Relaxed surfaces of HgZnSe2 (I-42d)

Miller indices refer to the conventional cell with roughly a = 5.9 Å, c = 11.8 Å. A slab's termination, or an adsorbate's site, needn't be the most stable one. Unless it was free, the lattice is the bulk crystal's, which may come from another functional.

A (102) slab (10 Hg, 20 Se and 10 Zn atoms), relaxed in r2SCAN+rVV10:
40
Lattice="5.9139 0 0 0 16.5877 0 0 0 22.6935" pbc="T T F"
Se 4.481 2.274 6.879
Se 4.609 6.213 6.995
Se 4.242 14.492 7.018
Se 4.353 10.144 7.157
Hg 5.56 0.046 7.642
Zn 5.618 4.185 7.728
Hg 5.559 12.376 7.698
Zn 5.615 8.229 7.773
Hg 3.138 2.055 9.142
Zn 3.073 14.479 9.147
Hg 3.145 6.18 9.175
Se 1.573 8.349 9.233
Zn 3.062 10.302 9.204
Se 1.768 12.393 9.23
Se 1.433 4.121 9.356
Se 1.611 16.449 9.353
Se 4.491 14.603 11.181
Se 4.691 2.003 11.347
Se 4.309 10.297 11.347
Hg 0.058 12.389 11.274
Zn 0.111 16.528 11.286
Zn 0.111 4.067 11.408
Hg 0.058 8.206 11.42
Se 4.491 5.992 11.512
Se 1.611 4.145 13.341
Se 1.433 16.474 13.337
Zn 3.073 6.116 13.547
Se 1.768 8.201 13.464
Zn 3.062 10.293 13.489
Se 1.573 12.246 13.46
Hg 3.145 14.414 13.519
Hg 3.138 1.952 13.552
Zn 5.615 12.365 14.921
Hg 5.559 8.219 14.996
Zn 5.618 16.409 14.966
Hg 5.56 3.961 15.052
Se 4.353 10.45 15.537
Se 4.242 6.102 15.676
Se 4.609 14.381 15.699
Se 4.481 1.733 15.815

A (110) slab (6 Hg, 12 Se and 6 Zn atoms), relaxed in r2SCAN+rVV10:
24
Lattice="7.1625 0 0 -2.2794 6.7901 0 0 0 24.8576" pbc="T T F"
Se 2.608 6.02 6.861
Se -0.102 2.452 7.129
Hg 2.141 3.606 7.707
Zn 6.894 0.151 7.762
Hg 1.416 6.768 9.075
Zn -1.07 3.339 9.169
Se -1.078 5.799 9.237
Se 3.778 2.599 9.501
Se 0.192 2.6 11.183
Se 2.443 5.808 11.42
Zn 2.511 3.358 11.474
Hg -2.235 6.739 11.509
Hg -1.096 3.344 13.348
Se 3.583 2.413 13.437
Zn 1.372 6.753 13.384
Se -0.948 5.995 13.674
Se 2.639 5.994 15.357
Se 0.062 2.404 15.62
Zn -2.21 6.734 15.688
Hg 2.555 3.373 15.783
Zn 5.754 3.546 17.096
Hg 3.281 0.21 17.151
Se -1.242 5.847 17.729
Se 3.747 2.625 17.997

A (100) slab (8 Hg, 16 Se and 8 Zn atoms), relaxed in r2SCAN+rVV10:
32
Lattice="5.9139 0 0 0 11.6299 0 0 0 25.9679" pbc="T T F"
Hg 3.013 2.847 8.305
Se 1.359 7.138 8.28
Zn 2.884 8.8 8.348
Se 4.816 4.495 8.452
Se 4.429 10.442 8.468
Se 1.23 1.208 8.654
Zn 2.926 0.013 10.041
Zn 0.001 2.893 10.013
Hg 3.001 5.83 9.985
Hg 5.9 8.749 9.967
Se 4.379 1.503 11.348
Se 1.329 4.353 11.484
Se 1.687 10.135 11.517
Se 4.451 7.296 11.676
Zn 0.028 5.823 12.934
Hg 5.878 11.606 12.897
Zn 2.985 8.715 13.034
Hg 2.921 2.931 13.071
Se 1.494 7.241 14.292
Se 4.644 4.403 14.451
Se 4.286 10.185 14.484
Se 1.422 1.405 14.62
Zn 5.883 2.895 15.927
Zn 2.958 0.015 15.955
Hg 2.943 5.789 16.001
Hg 0.044 8.708 15.983
Se 4.187 1.699 17.314
Se 1.472 4.095 17.5
Se 1.859 10.042 17.516
Zn 5.841 5.738 17.62
Hg 0.056 0.06 17.663
Se 4.316 7.4 17.688

A (001) slab (6 Hg, 12 Se and 6 Zn atoms), relaxed in r2SCAN+rVV10 with the first 14 atoms held:
24
Lattice="5.9139 0 0 0 5.9139 0 0 0 31.5848" pbc="T T F"
Se 4.435 1.292 11.431
Se 1.478 4.621 11.431
Zn 0 0 12.885
Hg 2.957 2.957 12.885
Se 1.292 1.478 14.339
Se 4.621 4.435 14.339
Hg 2.957 0 15.792
Zn 0 2.957 15.792
Se 4.435 1.665 17.246
Se 1.478 4.249 17.246
Hg 0 0 18.7
Zn 2.957 2.957 18.7
Se 1.665 1.478 20.154
Se 4.249 4.435 20.154
Hg 0 0 8.229
Se 1.826 1.621 8.435
Se 4.088 4.293 8.435
Zn 2.957 0 9.945
Hg 0 2.957 9.953
Zn 2.957 0 21.634
Hg 0 2.957 21.633
Zn 0 0 23.223
Se 4.226 1.486 23.159
Se 1.688 4.428 23.159

A (114) slab (10 Hg, 20 Se and 10 Zn atoms), relaxed in r2SCAN+rVV10 with the first 12 atoms held:
40
Lattice="8.3636 0 0 4.1818 10.1864 0 0 0 26.2261" pbc="T T F"
Se 4.313 5.974 11.844
Hg 4.182 3.319 11.919
Zn 8.364 3.319 11.919
Se 8.232 5.758 11.995
Se 10.323 9.351 13.038
Zn 6.273 6.696 13.113
Hg 10.454 6.696 13.113
Se 6.404 9.135 13.188
Se 8.495 2.541 14.232
Hg 4.182 10.072 14.307
Zn 8.364 10.072 14.307
Se 4.05 2.325 14.382
Se 8.555 2.762 6.962
Se 6.204 6.19 8.086
Hg 8.446 0.639 8.169
Se 10.628 5.943 8.157
Zn 1.67 3.739 8.615
Hg 6.676 3.82 8.731
Se 8.615 9.48 9.163
Zn 4.221 6.513 9.426
Hg 8.47 6.828 9.472
Se 4.156 9.034 9.847
Se 1.967 2.529 10.661
Hg 6.662 9.952 10.724
Zn 10.389 9.985 10.686
Se 6.404 2.311 10.813
Se 6.416 5.945 15.43
Zn 2.087 3.237 15.543
Hg 6.233 3.326 15.625
Se 10.692 5.734 15.58
Zn 4.373 6.865 16.12
Se 8.577 9.012 16.541
Se 4.349 9.131 16.849
Zn 10.604 10.169 17.154
Hg 2.73 0.512 17.38
Hg 8.895 6.157 17.355
Se 6.038 2.134 17.998
Se 1.975 2.805 17.96
Zn 8.027 3.316 18.494
Se 7.715 5.473 19.383
